Relaxed point defects in Fe14CoGa (Cmmm)

Each is one defect in a periodic cell, named by the atoms that it adds and removes. Nearby atoms may have rearranged, and its site needn't be the most stable one. Unless it was free, the lattice is the bulk crystal's, which may come from another functional.

One Fe vacancy (Co4Fe55Ga4, net moment 152 μB), relaxed in r2SCAN:
63
Lattice="-5.7823 0 8.07 -5.7823 0 -8.07 5.7823 -8.0766 0" pbc="T T T"
Fe -5.788 0 -8.046
Fe -2.882 -6.05 -6.044
Fe -2.897 -2.046 -6.041
Fe -7.19 0 -5.945
Ga -4.378 0 -5.934
Fe 1.374 -6.177 -4.028
Fe -1.392 -6.143 -4.035
Co 0.002 -4.061 -4.038
Co -5.78 -4.016 -4.038
Ga -2.906 -4.029 -4.038
Fe -1.43 -2.04 -4.035
Fe -7.174 -1.933 -4.035
Fe -4.408 -1.9 -4.028
Fe -7.174 0 -2.151
Fe -4.37 0 -2.094
Fe -2.881 -6.046 -2.031
Fe 0.002 -6.037 -1.982
Fe -7.202 -4.048 -2.019
Fe -4.368 -4.049 -2.018
Fe -1.419 -4.029 -2.019
Fe 1.415 -4.028 -2.018
Fe -5.78 -2.04 -1.982
Fe -2.907 -2.037 -2.029
Fe -10.077 0 -2.004
Fe -1.492 0 -2.014
Fe -4.328 -6.062 -0.004
Fe -1.456 -6.061 0.003
Fe 1.452 -6.065 0.004
Fe 4.327 -6.066 -0.007
Fe -5.785 -4.041 -0.004
Fe -2.894 -4.037 -0.004
Fe -0.003 -4.036 -0.004
Fe 2.889 -4.039 -0.004
Fe -10.111 -2.014 -0.004
Fe -7.238 -2.016 0.003
Fe -4.33 -2.012 0.004
Fe -1.456 -2.011 -0.007
Fe -8.664 0 -0.009
Fe -5.79 0 -0.029
Fe -2.891 0 0.002
Fe -0.002 -6.086 2.013
Fe -5.797 -6.024 1.976
Fe -2.897 -6.031 2.029
Fe -7.206 -4.03 2.014
Fe -4.371 -4.028 2.008
Fe -1.423 -4.046 2.014
Fe 1.412 -4.049 2.008
Fe -0.014 -2.053 1.976
Fe -5.784 -1.99 2.013
Fe -2.882 -2.027 2.026
Fe -7.278 0 2
Fe -4.298 0 2
Fe -1.43 -6.037 4.035
Fe 1.436 -6.046 4.032
Ga -2.906 -4.048 4.032
Fe -4.346 -2.03 4.032
Ga -5.785 0 4.028
Co -2.942 0 4.029
Co -8.597 0 4.061
Fe -2.907 -6.04 6.041
Fe -2.881 -2.031 6.039
Fe 0.001 -6.084 6.051
Fe -5.781 -1.993 6.051

One Co vacancy (Co3Fe56Ga4, net moment 153.1 μB), relaxed in r2SCAN:
63
Lattice="-5.7823 0 8.07 -5.7823 0 -8.07 5.7823 -8.0766 0" pbc="T T T"
Fe -1.441 -6.061 -8.069
Fe -2.891 -6.031 -6.054
Fe -2.891 -2.081 -6.065
Fe 0.008 -6.096 -6.047
Fe -5.774 -1.981 -6.047
Fe 1.484 -6.115 -4.035
Fe -4.333 -6.047 -4.035
Fe -1.45 -6.047 -4.035
Ga -2.891 -4.017 -4.035
Co 0 -4.038 -4.035
Fe -4.299 -1.961 -4.035
Ga -5.824 0 -4.035
Fe -4.231 0 -2.093
Fe -1.552 0 -2.093
Fe 0.008 -6.096 -2.024
Fe -2.891 -6.031 -2.016
Fe -7.179 -4.032 -2.011
Fe -4.386 -4.045 -2.011
Fe -1.396 -4.045 -2.011
Fe 1.396 -4.032 -2.011
Fe -2.891 -2.081 -2.005
Fe -5.774 -1.981 -2.024
Fe -10.073 0 -1.998
Fe -7.274 0 -1.998
Fe -4.341 -6.061 -0.001
Fe -1.441 -6.061 -0.001
Fe 1.441 -6.061 0.001
Fe -5.782 -4.038 0
Fe -2.891 -4.038 0
Fe 0 -4.038 0
Fe 2.891 -4.038 0
Fe -7.224 -2.015 -0.001
Fe -4.341 -2.015 0.001
Fe -1.441 -2.015 0.001
Fe 1.441 -2.015 -0.001
Fe -8.673 0 0.023
Fe -5.782 0 0
Fe -2.891 0 -0.023
Fe 0 0 0
Fe -0.008 -6.096 2.024
Fe -2.891 -5.996 2.005
Fe -7.179 -4.045 2.011
Fe -4.386 -4.032 2.011
Fe -1.396 -4.032 2.011
Fe 1.396 -4.045 2.011
Fe -5.791 -1.981 2.024
Fe -2.891 -2.046 2.016
Fe -4.291 0 1.998
Fe -1.491 0 1.998
Fe -10.013 0 2.093
Fe -7.334 0 2.093
Fe -1.484 -6.115 4.035
Ga -2.891 -4.06 4.035
Co 0 -4.038 4.035
Fe -7.266 -1.961 4.035
Fe -4.333 -2.03 4.035
Fe -1.45 -2.03 4.035
Ga -5.741 0 4.035
Co -2.891 0 4.035
Fe -0.008 -6.096 6.047
Fe -5.791 -1.981 6.047
Fe -2.891 -5.996 6.065
Fe -2.891 -2.046 6.054

One Ga vacancy (Co4Fe56Ga3, net moment 155.8 μB), relaxed in r2SCAN:
63
Lattice="-5.7823 0 8.07 -5.7823 0 -8.07 5.7823 -8.0766 0" pbc="T T T"
Fe -5.782 0 -8.037
Fe -2.879 -6.046 -6.042
Fe -2.903 -2.031 -6.042
Fe -7.189 0 -5.94
Fe -4.376 0 -5.94
Fe -1.376 -6.165 -4.035
Fe 1.376 -6.165 -4.035
Co 0 -4.06 -4.035
Co -5.782 -4.016 -4.035
Ga -2.891 -4.038 -4.035
Fe -1.436 -2.033 -4.035
Fe -7.158 -1.912 -4.035
Fe -4.406 -1.912 -4.035
Fe -7.189 0 -2.131
Fe -4.376 0 -2.131
Fe -2.879 -6.046 -2.029
Fe 0 -6.036 -1.974
Fe -7.199 -4.049 -2.014
Fe -4.365 -4.049 -2.014
Fe -1.417 -4.027 -2.014
Fe 1.417 -4.027 -2.014
Fe -5.782 -2.041 -1.974
Fe -2.903 -2.031 -2.029
Fe -10.075 0 -2.001
Fe -1.49 0 -2.001
Fe -4.327 -6.064 -0.006
Fe -1.455 -6.064 0.006
Fe 1.455 -6.064 0.006
Fe 4.327 -6.064 -0.006
Fe -5.782 -4.038 0
Fe -2.891 -4.038 0
Fe 0 -4.038 0
Fe 2.891 -4.038 0
Fe -10.109 -2.013 -0.006
Fe -7.238 -2.013 0.006
Fe -4.327 -2.013 0.006
Fe -1.455 -2.013 -0.006
Fe -8.673 0 0
Fe -5.782 0 -0.033
Fe -2.891 0 0
Fe 0 -6.085 2.015
Fe -5.782 -6.036 1.974
Fe -2.903 -6.046 2.029
Fe -7.199 -4.027 2.014
Fe -4.365 -4.027 2.014
Fe -1.417 -4.049 2.014
Fe 1.417 -4.049 2.014
Fe -5.782 -1.992 2.015
Fe -2.879 -2.031 2.029
Fe 0 -2.041 1.974
Fe -7.272 0 2.001
Fe -4.293 0 2.001
Fe -1.436 -6.044 4.035
Fe 1.436 -6.044 4.035
Ga -2.891 -4.038 4.035
Fe -4.347 -2.033 4.035
Co -8.617 0 4.035
Ga -5.782 0 4.035
Co -2.947 0 4.035
Fe -2.903 -6.046 6.042
Fe -2.879 -2.031 6.042
Fe 0 -6.085 6.055
Fe -5.782 -1.992 6.055
